Relaxed surfaces of ZnMg6B30Hf11Cd3K (P31m)

Miller indices refer to the conventional cell with roughly a = 5.4 Å, c = 26.4 Å. A slab's termination, or an adsorbate's site, needn't be the most stable one. Unless it was free, the lattice is the bulk crystal's, which may come from another functional.

A (0001) slab (30 B, 3 Cd, 11 Hf, 1 K, 6 Mg and 1 Zn atoms), relaxed in r2SCAN with the first 42 atoms held:
52
Lattice="5.3993 0 0 -2.6996 4.6759 0 0 0 38.7939" pbc="T T F"
B 1.806 0 12.804
B 3.593 0 12.804
B -0.903 1.564 12.804
B 0.903 1.564 12.804
B -1.797 3.112 12.804
B 1.797 3.112 12.804
Mg 0 0 14.519
Hf 2.7 1.559 14.521
Hf 0 3.117 14.521
B 1.798 0 16.279
B 3.602 0 16.279
B -0.899 1.557 16.279
B 0.899 1.557 16.279
B -1.801 3.119 16.279
B 1.801 3.119 16.279
Hf 0 0 18.037
Hf 2.7 1.559 18.021
Hf 0 3.117 18.021
B 1.8 0 19.776
B 3.599 0 19.775
B -0.9 1.559 19.776
B 0.9 1.559 19.775
B -1.799 3.117 19.775
B 1.799 3.117 19.776
Hf 0 0 21.53
Hf 2.7 1.559 21.52
Hf 0 3.117 21.52
B 1.8 0 23.263
B 3.6 0 23.262
B -0.9 1.558 23.263
B 0.9 1.558 23.262
B -1.8 3.117 23.262
B 1.8 3.117 23.263
Hf 0 0 25.004
Hf 2.7 1.559 25.009
Hf 0 3.117 25.009
B 1.799 0 26.753
B 3.6 0 26.75
B -0.9 1.558 26.753
B 0.9 1.558 26.75
B -1.8 3.118 26.75
B 1.8 3.118 26.753
K 0 0 7.983
Mg 2.7 1.559 11.108
Mg 0 3.117 11.108
Zn 0 0 11.239
Mg 0 0 28.487
Mg 2.7 1.559 28.487
Mg 0 3.117 28.487
Cd 1.8 0 31.082
Cd -0.9 1.559 31.082
Cd 1.8 3.117 31.082

A (0001) slab (60 B, 6 Cd, 22 Hf, 2 K, 12 Mg and 2 Zn atoms), relaxed in r2SCAN with the first 90 atoms held:
104
Lattice="5.3993 0 0 0 9.3518 0 0 0 42.005" pbc="T T F"
B 1.806 0 12.804
B 3.593 0 12.804
B 0.903 1.564 12.804
B 4.496 1.564 12.804
B 1.797 3.112 12.804
B 3.603 3.112 12.804
B 0.894 4.676 12.804
B 4.505 4.676 12.804
B 1.797 6.24 12.804
B 3.603 6.24 12.804
B 0.903 7.788 12.804
B 4.496 7.788 12.804
Mg 0 0 14.519
Hf 2.7 1.559 14.521
Hf 0 3.117 14.521
Mg 2.7 4.676 14.519
Hf 0 6.235 14.521
Hf 2.7 7.793 14.521
B 1.798 0 16.279
B 3.602 0 16.279
B 0.899 1.557 16.279
B 4.5 1.557 16.279
B 1.801 3.119 16.279
B 3.598 3.119 16.279
B 0.902 4.676 16.279
B 4.497 4.676 16.279
B 1.801 6.233 16.279
B 3.598 6.233 16.279
B 0.899 7.795 16.279
B 4.5 7.795 16.279
Hf 0 0 18.037
Hf 2.7 1.559 18.021
Hf 0 3.117 18.021
Hf 2.7 4.676 18.037
Hf 0 6.235 18.021
Hf 2.7 7.793 18.021
B 1.8 0 19.776
B 3.599 0 19.775
B 0.9 1.559 19.775
B 4.499 1.559 19.776
B 1.799 3.117 19.776
B 3.6 3.117 19.775
B 0.899 4.676 19.775
B 4.5 4.676 19.776
B 1.799 6.235 19.776
B 3.6 6.235 19.775
B 0.9 7.792 19.775
B 4.499 7.793 19.776
Hf 0 0 21.53
Hf 2.7 1.559 21.52
Hf 0 3.117 21.52
Hf 2.7 4.676 21.53
Hf 0 6.235 21.52
Hf 2.7 7.793 21.52
B 1.8 0 23.263
B 3.6 0 23.262
B 0.9 1.558 23.262
B 4.499 1.558 23.263
B 1.8 3.117 23.263
B 3.599 3.117 23.262
B 0.9 4.676 23.262
B 4.499 4.676 23.263
B 1.8 6.234 23.263
B 3.599 6.234 23.262
B 0.9 7.793 23.262
B 4.499 7.793 23.263
Hf 0 0 25.004
Hf 2.7 1.559 25.009
Hf 0 3.117 25.009
Hf 2.7 4.676 25.004
Hf 0 6.235 25.009
Hf 2.7 7.793 25.009
B 1.799 0 26.753
B 3.6 0 26.75
B 0.9 1.558 26.75
B 4.5 1.558 26.753
B 1.8 3.118 26.753
B 3.599 3.118 26.75
B 0.9 4.676 26.75
B 4.499 4.676 26.753
B 1.8 6.234 26.753
B 3.599 6.234 26.75
B 0.9 7.794 26.75
B 4.5 7.794 26.753
Mg 0 0 28.489
Mg 2.7 1.559 28.477
Mg 0 3.117 28.477
Mg 2.7 4.676 28.489
Mg 0 6.235 28.477
Mg 2.7 7.793 28.477
K 0.006 0 8.088
Mg 2.7 1.561 11.115
Mg 0 3.122 11.132
Mg 0 6.23 11.132
Mg 2.7 7.791 11.115
Zn 0 0 11.248
Zn 2.7 4.676 11.164
Cd 1.773 3.033 30.917
Cd 1.773 6.319 30.917
Cd 1.781 0 31.085
Cd 4.473 1.56 31.093
Cd 4.489 4.676 31.121
Cd 4.473 7.792 31.093
K 1.86 4.676 33.877

A (10-11) slab (90 B, 9 Cd, 33 Hf, 3 K, 18 Mg and 3 Zn atoms), relaxed in r2SCAN with the first 79 atoms held:
156
Lattice="5.3993 0 0 2.6996 26.8552 0 0 0 30.8608" pbc="T T F"
B 1.8 14.964 12.035
B 3.599 14.961 12.035
Hf 2.7 6.11 12.052
Mg 5.399 16.662 12.335
B 0.899 7.822 12.355
B 4.5 7.822 12.355
Mg 2.7 25.893 12.384
B 1.797 0.684 12.681
B 3.603 0.684 12.681
Hf 2.7 9.549 12.66
Cd 7.183 19.164 12.75
Hf 5.399 2.375 12.975
B 4.499 11.256 12.962
B 6.299 11.255 12.962
B 1.801 4.107 13.279
B 3.598 4.107 13.279
Hf 2.7 12.97 13.265
Hf 5.399 5.823 13.584
B 4.499 14.693 13.57
B 6.3 14.69 13.569
B 1.799 7.55 13.89
B 3.6 7.55 13.89
Mg 2.7 16.402 13.872
Mg 5.399 25.622 13.919
B 0.903 0.415 14.205
B 4.496 0.414 14.205
Hf 5.399 9.268 14.193
Cd 4.531 18.888 14.311
Hf 2.7 2.104 14.509
B 1.8 10.985 14.497
B 3.599 10.983 14.496
B 0.899 3.835 14.817
B 4.5 3.835 14.817
Hf 5.399 12.704 14.801
K 2.7 22.05 14.871
Hf 2.7 5.551 15.119
B 1.8 14.422 15.104
B 3.599 14.419 15.103
B 0.9 7.279 15.424
B 4.499 7.279 15.424
Mg 5.399 16.119 15.405
Zn 2.7 25.415 15.466
B 1.806 0.142 15.745
B 3.593 0.142 15.745
Hf 2.7 8.997 15.728
Cd 7.183 18.612 15.873
Mg 5.399 1.832 16.044
B 4.499 10.713 16.032
B 6.299 10.712 16.032
Hf 2.7 12.432 16.336
B 1.798 3.564 16.35
B 3.602 3.564 16.35
B 4.5 14.15 16.64
B 6.299 14.147 16.639
Hf 5.399 5.295 16.656
Mg 2.7 15.848 16.939
B 1.8 7.008 16.959
B 3.599 7.007 16.959
Mg 5.399 25.079 16.989
Hf 5.399 8.735 17.265
B 3.603 26.725 17.285
B 7.196 26.725 17.285
Cd 4.484 18.35 17.354
Hf 2.7 1.561 17.579
B 1.8 10.442 17.566
B 3.6 10.441 17.566
B 0.899 3.293 17.883
B 4.5 3.293 17.883
Hf 5.399 12.156 17.869
Hf 2.7 5.009 18.189
B 1.799 13.879 18.174
B 3.6 13.876 18.174
B 0.9 6.736 18.495
B 4.499 6.736 18.495
Mg 5.399 15.588 18.476
Mg 2.7 24.808 18.524
Hf 2.7 8.454 18.798
B 4.496 26.455 18.81
B 6.302 26.456 18.81
Mg 2.701 0.324 7.558
B 0.819 1.473 8.189
B 4.581 1.473 8.188
Hf 2.7 3.323 8.328
B 0.86 4.928 8.723
B 4.539 4.928 8.723
Hf 2.7 6.702 8.906
B 0.866 8.382 9.313
B 4.533 8.382 9.313
Mg 2.7 26.444 9.373
Hf 2.699 10.096 9.499
B 1.825 1.346 9.622
B 3.575 1.346 9.621
Hf 5.4 2.98 9.897
B 4.53 11.798 9.921
B 6.268 11.799 9.92
Cd 6.818 19.27 9.927
Hf 2.698 13.467 10.131
B 1.813 4.71 10.2
B 3.587 4.71 10.2
Mg 2.719 16.626 10.313
Hf 5.399 6.402 10.48
B 4.588 15.231 10.619
B 6.215 15.225 10.618
K 5.549 22.796 10.588
B 1.809 8.107 10.786
B 3.59 8.107 10.785
Zn 5.401 26.29 10.854
B 0.891 1.008 11.149
B 4.509 1.008 11.149
Hf 5.399 9.823 11.076
Cd 4.208 19.398 11.242
B 1.808 11.527 11.4
B 3.59 11.526 11.399
Mg 2.7 2.703 11.452
Hf 5.399 13.223 11.707
B 0.897 4.406 11.751
B 4.502 4.406 11.751
Cd 1.901 18.069 18.954
B 4.494 10.155 19.109
B 6.301 10.155 19.109
Hf 5.399 1.287 19.176
K 5.409 21.389 19.347
B 1.811 3.056 19.449
B 3.588 3.056 19.449
Hf 2.696 11.853 19.4
B 4.505 13.558 19.703
B 6.289 13.559 19.704
Hf 5.399 4.782 19.762
Mg 2.716 15.196 20.013
B 1.807 6.471 20.057
B 3.591 6.471 20.058
B 3.52 26.071 20.249
B 7.28 26.071 20.249
Hf 5.397 8.172 20.382
Cd 4.643 17.736 20.439
B 1.803 9.87 20.669
B 3.586 9.87 20.67
Zn 5.4 25.354 20.775
Mg 2.7 1.223 20.87
B 0.82 2.819 20.873
B 4.579 2.819 20.873
Hf 5.391 11.565 20.966
B 1.804 13.236 21.242
B 3.579 13.244 21.246
Hf 2.699 4.543 21.362
B 0.869 6.21 21.541
B 4.528 6.211 21.541
Mg 5.396 14.999 21.619
Cd 2.009 17.228 21.889
Hf 2.697 7.882 21.965
B 4.525 9.618 22.153
B 6.263 9.618 22.153
Hf 2.688 11.244 22.539
B 4.569 13.083 22.688
B 6.205 13.057 22.686
Mg 2.658 14.344 23.289

A (10-10) slab (90 B, 9 Cd, 33 Hf, 3 K, 18 Mg and 3 Zn atoms), relaxed in r2SCAN with the first 52 atoms held:
156
Lattice="5.3993 0 0 0 26.445 0 0 0 28.0309" pbc="T T F"
Zn 2.7 0.191 12.456
B 0.894 1.798 12.456
B 4.505 1.798 12.456
Mg 2.7 3.514 12.456
B 0.902 5.273 12.456
B 4.497 5.273 12.456
Hf 2.7 7.031 12.456
B 0.899 8.77 12.456
B 4.5 8.77 12.456
Hf 2.7 10.524 12.456
B 0.9 12.256 12.456
B 4.499 12.257 12.456
Hf 2.7 13.998 12.456
B 0.9 15.745 12.456
B 4.499 15.747 12.456
Mg 2.7 17.483 12.456
Cd 4.531 20.008 12.456
K 2.7 23.219 12.456
Mg 0 0.126 14.015
B 1.797 1.798 14.02
B 3.603 1.798 14.02
Hf 0 3.515 14.015
B 1.801 5.273 14.013
B 3.598 5.273 14.013
Hf 0 7.015 14.015
B 1.799 8.77 14.015
B 3.6 8.77 14.015
Hf 0 10.514 14.015
B 1.8 12.257 14.014
B 3.599 12.256 14.014
Hf 0 14.003 14.015
B 1.8 15.747 14.014
B 3.599 15.745 14.014
Mg 0 17.471 14.015
Cd 1.784 20.008 14.042
Cd 4.484 20.008 15.546
Mg 2.7 0.126 15.573
B 0.903 1.798 15.568
B 4.496 1.798 15.568
Hf 2.7 3.515 15.573
B 0.899 5.273 15.575
B 4.5 5.273 15.575
Hf 2.7 7.015 15.573
B 0.9 8.77 15.572
B 4.499 8.77 15.573
Hf 2.7 10.514 15.573
B 0.9 12.256 15.573
B 4.499 12.257 15.573
Hf 2.7 14.003 15.573
B 0.9 15.745 15.574
B 4.5 15.747 15.574
Mg 2.7 17.471 15.573
Zn 0.002 0.973 7.253
Mg 5.39 17.036 7.383
Mg 5.398 3.728 7.618
Hf 0 7.113 7.687
Hf -0.001 10.501 7.676
Hf 5.397 13.895 7.701
B 1.829 8.783 7.798
B 3.57 8.783 7.799
B 1.829 12.24 7.797
B 3.567 12.241 7.798
B 1.889 1.556 7.926
B 3.515 1.562 7.925
B 1.88 5.311 7.867
B 3.519 5.311 7.867
B 1.882 15.718 7.873
B 3.508 15.721 7.872
K 0.268 23.44 8.122
Cd 0.259 19.674 8.684
Cd 3.075 20.844 8.746
Mg 2.675 17.503 9.208
Hf 2.7 3.509 9.269
B 0.888 5.314 9.308
B 4.511 5.315 9.308
Hf 2.699 7.064 9.296
B 0.891 8.78 9.306
B 4.507 8.781 9.306
Hf 2.699 10.51 9.286
B 0.89 12.229 9.303
B 4.507 12.23 9.303
Hf 2.699 13.944 9.31
B 0.884 15.647 9.311
B 4.51 15.652 9.311
B 0.888 1.792 9.354
B 4.515 1.792 9.354
Mg 2.711 0.018 9.517
Mg 5.394 17.411 10.815
Mg 0.006 0.107 10.94
B 1.814 1.848 10.909
B 3.588 1.846 10.91
Hf 0.001 3.541 10.897
B 1.803 5.281 10.885
B 3.596 5.281 10.885
Hf 0 7.032 10.895
B 1.796 8.772 10.888
B 3.603 8.771 10.888
Hf 0 10.508 10.9
B 1.796 12.243 10.888
B 3.603 12.242 10.888
Hf 5.397 13.971 10.893
B 1.806 15.713 10.888
B 3.59 15.713 10.887
Cd 1.788 19.949 11.141
Cd 1.664 20.125 16.877
B 1.809 1.854 17.132
B 3.59 1.854 17.132
Mg 0 3.577 17.128
B 1.801 5.304 17.131
B 3.599 5.304 17.131
Hf 0.001 7.055 17.133
B 1.798 8.768 17.148
B 3.603 8.768 17.148
Hf 0.002 10.503 17.131
B 1.798 12.233 17.141
B 3.606 12.231 17.141
Hf 0.003 13.959 17.14
Zn 0 0.27 17.16
B 1.81 15.693 17.152
B 3.596 15.691 17.153
Mg 0.001 17.412 17.248
K 5.316 23.277 17.261
Mg 2.699 0.145 18.636
Cd 3.888 20.1 18.616
B 0.875 1.924 18.694
B 4.524 1.924 18.694
Hf 2.7 3.575 18.704
B 0.886 5.33 18.71
B 4.514 5.33 18.71
Hf 2.7 7.038 18.732
B 0.892 8.765 18.737
B 4.51 8.765 18.736
Hf 2.702 10.489 18.742
B 0.896 12.21 18.727
B 4.512 12.211 18.727
Hf 2.708 13.915 18.722
B 0.894 15.614 18.742
B 4.521 15.626 18.743
Mg 2.703 17.347 18.844
Cd 1.019 19.585 19.639
B 1.881 1.794 20.127
B 3.518 1.795 20.127
B 1.84 5.282 20.203
B 3.561 5.282 20.203
B 1.834 8.772 20.236
B 3.568 8.772 20.236
B 1.834 12.207 20.236
B 3.575 12.205 20.236
B 1.892 15.624 20.199
B 3.533 15.64 20.203
Hf 0 3.632 20.312
Hf 0.001 7.055 20.339
Hf 0.002 10.477 20.357
Hf 0.004 13.865 20.352
Mg 0 0.538 20.531
Mg 0.028 16.985 20.69

A (10-11) slab (90 B, 9 Cd, 33 Hf, 3 K, 18 Mg and 3 Zn atoms), relaxed in r2SCAN with the first 83 atoms held:
156
Lattice="5.3993 0 0 2.6996 26.8552 0 0 0 31.3004" pbc="T T F"
B 1.8 14.964 12.035
B 3.599 14.961 12.035
Hf 2.7 6.11 12.052
Mg 5.399 16.662 12.335
B 0.899 7.822 12.355
B 4.5 7.822 12.355
Mg 2.7 25.893 12.384
B 1.797 0.684 12.681
B 3.603 0.684 12.681
Hf 2.7 9.549 12.66
Cd 7.183 19.164 12.75
Hf 5.399 2.375 12.975
B 4.499 11.256 12.962
B 6.299 11.255 12.962
B 1.801 4.107 13.279
B 3.598 4.107 13.279
Hf 2.7 12.97 13.265
Hf 5.399 5.823 13.584
B 4.499 14.693 13.57
B 6.3 14.69 13.569
B 1.799 7.55 13.89
B 3.6 7.55 13.89
Mg 2.7 16.402 13.872
Mg 5.399 25.622 13.919
B 0.903 0.415 14.205
B 4.496 0.414 14.205
Hf 5.399 9.268 14.193
Cd 4.531 18.888 14.311
Hf 2.7 2.104 14.509
B 1.8 10.985 14.497
B 3.599 10.983 14.496
B 0.899 3.835 14.817
B 4.5 3.835 14.817
Hf 5.399 12.704 14.801
K 2.7 22.05 14.871
Hf 2.7 5.551 15.119
B 1.8 14.422 15.104
B 3.599 14.419 15.103
B 0.9 7.279 15.424
B 4.499 7.279 15.424
Mg 5.399 16.119 15.405
Zn 2.7 25.415 15.466
B 1.806 0.142 15.745
B 3.593 0.142 15.745
Hf 2.7 8.997 15.728
Cd 7.183 18.612 15.873
Mg 5.399 1.832 16.044
B 4.499 10.713 16.032
B 6.299 10.712 16.032
Hf 2.7 12.432 16.336
B 1.798 3.564 16.35
B 3.602 3.564 16.35
B 4.5 14.15 16.64
B 6.299 14.147 16.639
Hf 5.399 5.295 16.656
Mg 2.7 15.848 16.939
B 1.8 7.008 16.959
B 3.599 7.007 16.959
Mg 5.399 25.079 16.989
Hf 5.399 8.735 17.265
B 3.603 26.725 17.285
B 7.196 26.725 17.285
Cd 4.484 18.35 17.354
Hf 2.7 1.561 17.579
B 1.8 10.442 17.566
B 3.6 10.441 17.566
B 0.899 3.293 17.883
B 4.5 3.293 17.883
Hf 5.399 12.156 17.869
Hf 2.7 5.009 18.189
B 1.799 13.879 18.174
B 3.6 13.876 18.174
B 0.9 6.736 18.495
B 4.499 6.736 18.495
Mg 5.399 15.588 18.476
Mg 2.7 24.808 18.524
Hf 2.7 8.454 18.798
B 4.496 26.455 18.81
B 6.302 26.456 18.81
Cd 1.831 18.074 18.916
Hf 5.399 1.29 19.114
B 4.499 10.17 19.101
B 6.299 10.169 19.101
Mg 2.701 0.319 7.563
B 0.819 1.466 8.192
B 4.582 1.466 8.192
Hf 2.7 3.319 8.331
B 0.86 4.926 8.724
B 4.539 4.925 8.723
Hf 2.7 6.701 8.908
B 0.865 8.383 9.314
B 4.534 8.383 9.314
Mg 2.7 26.438 9.378
Hf 2.699 10.1 9.501
B 1.826 1.34 9.625
B 3.575 1.342 9.625
Hf 5.4 2.977 9.898
B 4.531 11.807 9.923
B 6.269 11.808 9.922
Hf 2.701 13.488 10.132
B 1.813 4.709 10.201
B 3.587 4.709 10.2
Hf 5.4 6.401 10.479
Mg 2.711 16.703 10.47
B 4.588 15.251 10.624
B 6.218 15.251 10.618
B 1.81 8.109 10.785
B 3.59 8.109 10.785
K 5.781 22.71 10.782
Zn 5.404 26.271 10.859
Hf 5.399 9.826 11.075
B 0.892 1.004 11.151
B 4.509 1.006 11.151
B 1.81 11.532 11.397
B 3.591 11.531 11.398
Cd 4.355 19.361 11.419
Mg 2.7 2.702 11.452
Hf 5.401 13.231 11.703
B 0.897 4.405 11.751
B 4.502 4.405 11.751
B 1.811 3.052 19.445
B 3.588 3.053 19.445
Hf 2.703 11.857 19.408
K 5.546 21.448 19.41
B 4.512 13.556 19.719
B 6.296 13.555 19.719
Hf 5.4 4.778 19.756
B 1.809 6.466 20.055
B 3.591 6.465 20.055
Mg 2.706 15.23 20.102
Cd 4.33 18.011 20.246
B 3.519 26.082 20.244
B 7.281 26.081 20.244
Hf 5.401 8.163 20.372
B 1.811 9.861 20.664
B 3.596 9.859 20.662
Zn 5.399 25.364 20.789
Mg 2.7 1.219 20.853
B 0.817 2.805 20.857
B 4.582 2.805 20.857
Hf 5.408 11.541 20.957
B 1.823 13.218 21.278
B 3.596 13.209 21.275
Hf 2.7 4.539 21.357
B 0.87 6.2 21.537
B 4.53 6.2 21.536
Mg 5.416 14.888 21.665
Cd 6.649 17.634 21.8
Hf 2.701 7.869 21.961
B 4.535 9.591 22.145
B 6.273 9.59 22.146
Hf 2.707 11.197 22.55
B 4.594 12.963 22.715
B 6.236 12.976 22.721
Cd 3.738 16.922 22.867
Mg 2.732 14.186 23.458

A (20-21) slab (150 B, 15 Cd, 55 Hf, 5 K, 30 Mg and 5 Zn atoms), relaxed in r2SCAN with the first 104 atoms held:
260
Lattice="5.3993 0 0 2.6996 53.0963 0 0 0 28.1519" pbc="T T F"
Hf 2.7 10.071 11.801
B 1.797 27.859 11.803
B 3.603 27.859 11.803
Cd 4.484 46.133 11.887
B 0.9 11.797 11.953
B 4.499 11.798 11.954
Hf 5.399 29.569 11.96
Hf 2.7 13.532 12.107
B 1.801 31.32 12.117
B 3.598 31.32 12.117
B 0.9 15.272 12.261
B 4.499 15.275 12.261
Hf 5.399 33.056 12.268
Mg 2.7 17.003 12.414
B 1.799 34.804 12.422
B 3.6 34.803 12.422
Mg 2.7 52.672 12.438
B 1.797 1.241 12.59
B 3.603 1.241 12.59
Cd 4.531 19.519 12.636
Hf 5.399 36.541 12.576
Hf 5.399 2.952 12.736
B 3.599 38.276 12.73
B 7.199 38.277 12.73
B 1.801 4.704 12.889
B 3.598 4.704 12.889
K 2.7 22.717 12.919
Hf 5.399 40.016 12.884
Hf 5.399 6.439 13.044
B 3.599 41.751 13.037
B 7.199 41.754 13.038
B 1.799 8.187 13.2
B 3.6 8.186 13.2
Zn 2.7 26.121 13.22
Mg 5.399 43.471 13.189
Hf 5.399 9.924 13.353
B 4.505 27.721 13.361
B 6.293 27.722 13.361
Cd 7.183 46.001 13.385
B 1.8 11.661 13.506
B 3.599 11.66 13.506
Mg 2.7 29.43 13.512
Hf 5.399 13.399 13.66
B 4.497 31.183 13.667
B 6.301 31.183 13.667
B 1.8 15.137 13.813
B 3.599 15.134 13.813
Hf 2.7 32.934 13.822
Mg 5.399 16.854 13.965
B 4.5 34.666 13.975
B 6.298 34.666 13.975
Mg 5.399 52.535 13.99
B 0.903 1.105 14.132
B 4.496 1.105 14.132
Hf 2.7 36.414 14.13
Cd 1.784 19.379 14.216
Hf 2.7 2.815 14.289
B 4.499 38.14 14.282
B 6.299 38.139 14.282
B 0.899 4.566 14.445
B 4.5 4.566 14.445
Hf 2.7 39.874 14.436
Hf 2.7 6.302 14.597
B 4.499 41.617 14.59
B 6.3 41.614 14.59
Mg 2.7 43.346 14.743
B 0.9 8.049 14.751
B 4.499 8.049 14.751
Mg 5.399 25.918 14.767
Hf 2.7 9.787 14.905
B 1.797 27.584 14.919
B 3.603 27.584 14.919
Cd 4.531 45.861 14.965
B 0.9 11.522 15.059
B 4.499 11.523 15.059
Hf 5.399 29.294 15.065
Hf 2.7 13.262 15.212
B 1.801 31.046 15.218
B 3.598 31.046 15.218
K 2.7 49.06 15.248
B 0.9 14.997 15.366
B 4.5 15 15.367
Hf 5.399 32.781 15.373
Mg 2.7 16.717 15.518
B 1.799 34.529 15.528
B 3.6 34.529 15.528
Zn 2.7 52.463 15.549
B 1.806 0.967 15.69
B 3.593 0.967 15.69
Cd 4.484 19.246 15.714
Hf 5.399 36.267 15.681
Mg 5.399 2.676 15.841
B 3.599 38.002 15.835
B 7.199 38.003 15.835
B 1.798 4.429 15.996
B 3.602 4.429 15.996
Hf 5.399 39.742 15.989
B 3.599 41.477 16.142
B 7.199 41.48 16.142
Hf 5.399 6.18 16.151
B 1.8 7.912 16.304
B 3.599 7.912 16.304
Mg 2.7 25.781 16.319
Mg 5.399 43.197 16.294
Mg 2.699 0.419 7.552
Hf 2.699 3.495 8.025
B 0.818 1.637 8.053
B 4.581 1.637 8.053
Zn 5.4 27.414 8.076
B 0.86 5.127 8.279
B 4.539 5.128 8.279
Hf 2.699 6.92 8.306
B 0.867 8.623 8.557
B 4.532 8.624 8.557
Hf 2.699 10.341 8.598
K 1.505 22.342 8.718
Mg 5.399 30.095 8.691
B 1.889 27.901 8.817
B 3.512 27.903 8.817
B 0.868 12.071 8.872
B 4.531 12.072 8.873
Hf 2.701 13.752 8.922
Mg 2.699 16.977 9.006
B 1.877 31.625 9.106
B 3.521 31.625 9.106
Hf 5.4 33.433 9.089
B 0.817 15.535 9.253
B 4.58 15.537 9.253
B 1.834 35.089 9.345
B 3.567 35.089 9.344
Hf 5.4 36.823 9.387
Mg 2.699 52.958 9.4
B 1.825 1.651 9.489
B 3.574 1.651 9.489
Hf 5.399 3.293 9.625
B 3.569 38.551 9.65
B 7.232 38.55 9.651
Hf 5.401 40.224 9.697
Mg 5.415 43.432 9.726
B 1.813 5.049 9.77
B 3.586 5.049 9.77
Cd 4.358 19.942 9.76
Hf 5.399 6.755 9.897
B 1.808 8.479 10.048
B 3.591 8.479 10.048
B 3.526 42.014 10.022
B 7.291 42.016 10.031
Hf 5.4 10.207 10.196
Mg 2.699 26.204 10.249
B 4.512 27.962 10.262
B 6.287 27.964 10.263
Hf 2.7 29.71 10.345
B 1.808 11.93 10.368
B 3.592 11.928 10.368
Cd 7.106 46.169 10.423
Hf 5.4 13.642 10.527
B 4.51 31.49 10.544
B 6.289 31.49 10.544
B 1.814 15.35 10.686
B 3.584 15.345 10.686
Hf 2.7 33.24 10.682
K 5.272 49.486 10.685
Mg 5.381 17.129 10.764
B 4.508 34.958 10.843
B 6.291 34.957 10.843
Zn 5.398 52.955 10.851
B 0.891 1.436 11.04
B 4.507 1.435 11.04
Cd 1.757 19.521 10.976
Hf 2.7 36.692 10.978
B 4.51 38.408 11.146
B 6.291 38.407 11.147
Mg 2.7 3.159 11.194
B 0.899 4.88 11.341
B 4.5 4.88 11.341
Hf 2.703 40.123 11.304
Hf 2.7 6.625 11.493
B 4.519 41.832 11.462
B 6.29 41.832 11.462
B 0.903 8.334 11.631
B 4.496 8.334 11.631
Mg 2.713 43.585 11.563
Mg 5.406 26.149 11.703
Cd 7.045 45.752 16.381
Hf 5.4 9.638 16.452
B 4.512 27.461 16.482
B 6.288 27.461 16.483
B 1.796 11.361 16.618
B 3.604 11.36 16.618
Hf 2.701 29.165 16.682
Hf 5.4 13.084 16.767
B 4.511 30.946 16.799
B 6.289 30.946 16.799
B 1.803 14.82 16.933
B 3.592 14.809 16.931
Cd 1.655 20.216 16.92
Hf 2.7 32.69 16.962
Mg 5.4 52.238 17.028
B 4.508 34.403 17.109
B 6.291 34.402 17.109
Mg 5.371 16.512 17.163
B 0.874 0.909 17.255
B 4.525 0.909 17.255
Hf 2.701 36.131 17.276
Hf 2.7 2.563 17.404
B 4.511 37.847 17.414
B 6.293 37.844 17.412
B 0.886 4.321 17.568
B 4.513 4.321 17.568
Hf 2.706 39.557 17.555
Hf 2.7 6.028 17.738
B 4.519 41.275 17.724
B 6.29 41.267 17.722
B 0.892 7.757 17.893
B 4.508 7.756 17.893
B 1.88 27.191 17.933
B 3.521 27.183 17.934
Mg 2.703 42.977 17.944
Cd 4.033 45.758 17.905
K 4.561 22.616 17.952
Hf 2.7 9.477 18.055
B 0.892 11.196 18.198
B 4.509 11.197 18.198
B 1.879 30.835 18.238
B 3.523 30.835 18.238
Hf 2.701 12.902 18.347
Mg 5.402 29.256 18.385
B 0.886 14.587 18.506
B 4.511 14.593 18.506
Cd 3.724 18.979 18.519
Zn 5.402 26.522 18.535
Hf 5.399 32.597 18.572
B 1.835 34.27 18.607
B 3.566 34.27 18.608
B 1.882 0.655 18.665
B 3.517 0.656 18.665
Mg 2.685 16.298 18.769
Hf 5.399 35.981 18.871
B 3.57 37.718 18.913
B 7.232 37.718 18.912
Hf 5.4 2.489 19.015
B 1.84 4.139 19.047
B 3.559 4.14 19.047
Mg 2.7 52.483 18.982
Hf 5.404 39.356 19.166
B 7.289 41.149 19.17
B 3.528 41.162 19.176
Cd 6.446 45.065 19.19
Hf 5.399 5.91 19.333
Cd 6.344 18.593 19.285
B 1.833 7.629 19.385
B 3.567 7.629 19.386
Hf 5.398 9.32 19.656
B 1.832 11.059 19.695
B 3.572 11.057 19.697
Mg 5.419 42.399 19.847
Hf 5.399 12.707 19.958
B 1.878 14.483 19.964
B 3.523 14.502 19.964
Mg 5.413 15.833 20.479
